Orthorhombic Ti2Zn5Si from first principles

The starting structure is a guess, made by putting other elements into another crystal's structure, and relaxing or resizing it with learned potentials.

We optimised the atoms and lattice with plane-wave PBEsol in our DFT code, keeping the symmetry. We then ran the hybrid HSE06 (our DFT code) and HLE17 (VASP) on the result. For comparison we relaxed it with the machine-learned potential MACE-MPA-0.

Computing times, on virtual CPUs of a shared AMD EPYC server
Method | k-points | One run
PBEsol (our DFT code) | 6×3×8 | 51 s on 1 CPU
r2SCAN (our DFT code) | 6×3×8 | 40 s on 1 CPU
HLE17 (VASP) | 6×3×8 | not given
HSE06 (our DFT code) | 6×3×8 | 59 s on 8 CPUs
MACE-MPA-0 | n/a | under 1 s on 1 CPU
One run is the wall time to compute the 16-atom cell from scratch, at fixed geometry with those k-points, plus any analysis of its bands, orbitals and charges, which differs between methods.

HSE06 tends to make a metal's bands too wide and its moments too large, so a GGA is often nearer to measurement. HLE17 is the meta-GGA TPSS with its exchange raised by a quarter and its correlation halved, for band gaps. The density of states is a broadened average over interpolated bands, and can be 20% or more from the value at the Fermi level itself.

data_Ti2Zn5Si
_symmetry_space_group_name_H-M 'Pbam'
_symmetry_Int_Tables_number 55
_cell_length_a 5.464
_cell_length_b 10.927
_cell_length_c 3.757
_cell_angle_alpha 90
_cell_angle_beta 90
_cell_angle_gamma 90
loop_
_atom_site_label
_atom_site_fract_x
_atom_site_fract_y
_atom_site_fract_z
Si1 0 0.5 0.5
Ti1 0.2228 0.3848 0
Zn1 0 0 0.5
Zn2 0.2251 0.133 0
Zn3 0.4782 0.2529 0.5

Formation energy (eV/atom): PBEsol gives −0.355, MACE-MPA-0 gives −0.296
Volume per atom (Å³): PBEsol gives 14.02, MACE-MPA-0 gives 14.58
Bulk modulus (GPa): PBEsol gives 123, MACE-MPA-0 gives 122
Density of states within 0.4 eV of E_F (states/eV per atom): PBEsol gives 0.38, HSE06 gives 0.30, HLE17 gives 0.44
Shear modulus (GPa): PBEsol gives 79, MACE-MPA-0 gives 66
Debye temperature from elasticity (K): PBEsol gives 472, MACE-MPA-0 gives 434
Highest phonon at Γ (cm⁻¹): PBEsol gives 370, MACE-MPA-0 gives 337

It has no band gap in PBEsol, and the states at the Fermi level are mainly Ti d. It has none in HSE06 either.

At 0 K, PBEsol finds no imaginary vibration at the zone centre.